Relaxed point defects in KCu3S2 (P-3m1)

Each is one defect in a periodic cell, named by the atoms that it adds and removes. Nearby atoms may have rearranged, and its site needn't be the most stable one. Unless it was free, the lattice is the bulk crystal's, which may come from another functional.

One Cu vacancy (Cu35K12S24), relaxed in r2SCAN:
71
Lattice="-10.3433 0 0 5.1716 -8.9575 0 0 0 18.0947" pbc="T T T"
Cu -5.172 -4.479 0
Cu 0 -4.479 0
Cu -3.889 -2.228 0.023
Cu -1.283 -2.228 0.023
Cu -2.586 0 0
Cu -9.038 -2.236 0.05
Cu -6.477 -2.236 0.05
S -5.156 -6.002 1.542
S -0.016 -6.002 1.542
S -7.757 -1.565 1.609
S -2.586 -1.481 1.58
K -10.248 -0.042 2.943
K -5.267 -0.042 2.943
K -7.757 -4.461 2.972
K -2.586 -4.496 2.989
S -2.586 -7.458 4.479
S 2.586 -7.481 4.451
S -5.158 -3 4.475
S -0.013 -3 4.475
Cu -3.882 -6.723 6.046
Cu -1.29 -6.723 6.046
Cu 1.296 -6.73 6.021
Cu 3.876 -6.73 6.021
Cu -5.172 -4.489 6.043
Cu 0 -4.489 6.043
Cu -6.462 -2.248 6.031
Cu -3.876 -2.248 6.045
Cu -1.296 -2.248 6.045
Cu 1.291 -2.248 6.031
Cu -7.757 -0.005 6.035
Cu -2.586 -0.009 6.025
S -5.188 -5.985 7.607
S 0.016 -5.985 7.607
S -7.757 -1.501 7.598
S -2.586 -1.488 7.61
K -2.586 -4.48 9.037
K -5.17 0 9.047
K -0.002 0 9.047
K 2.586 -4.477 9.058
S -2.586 -7.456 10.496
S 2.586 -7.47 10.485
S -5.155 -2.972 10.488
S -0.016 -2.972 10.488
Cu -6.468 -6.71 12.05
Cu 1.296 -6.71 12.05
Cu -6.461 -2.234 12.048
Cu 1.29 -2.234 12.048
Cu -2.586 -8.953 12.06
Cu 2.586 -8.949 12.069
Cu -3.881 -6.709 12.063
Cu -1.291 -6.709 12.063
Cu -5.171 -4.469 12.052
Cu 0 -4.469 12.052
Cu -3.876 -2.228 12.074
Cu -1.296 -2.228 12.074
S -5.185 -5.958 13.619
S 0.013 -5.958 13.619
S -7.757 -1.5 13.616
S -2.586 -1.476 13.643
K -7.757 -4.461 15.106
K -2.586 -4.496 15.123
K -5.076 -8.916 15.152
K -0.095 -8.916 15.152
S 2.586 -7.477 16.515
S -2.586 -7.392 16.486
S -5.188 -2.956 16.553
S 0.016 -2.956 16.553
Cu -3.867 -6.721 18.045
Cu -1.305 -6.721 18.045
Cu -6.455 -6.73 18.072
Cu 1.283 -6.73 18.072
